Relaxed crystal structures

Ta5VC6 (C2/m), relaxed in PBEsol:
{"group": "C2/m", "cell": {"a": 5.389, "b": 9.339, "c": 5.381, "beta": 109.48}, "sites": [["Ta", "2a", 0, 0, 0], ["Ta", "4g", 0, 0.3354, 0], ["Ta", "4h", 0, 0.166, 0.5], ["V", "2d", 0, 0.5, 0.5], ["C", "4i", 0.2537, 0, 0.7478], ["C", "8j", 0.2465, 0.3351, 0.7466]]}
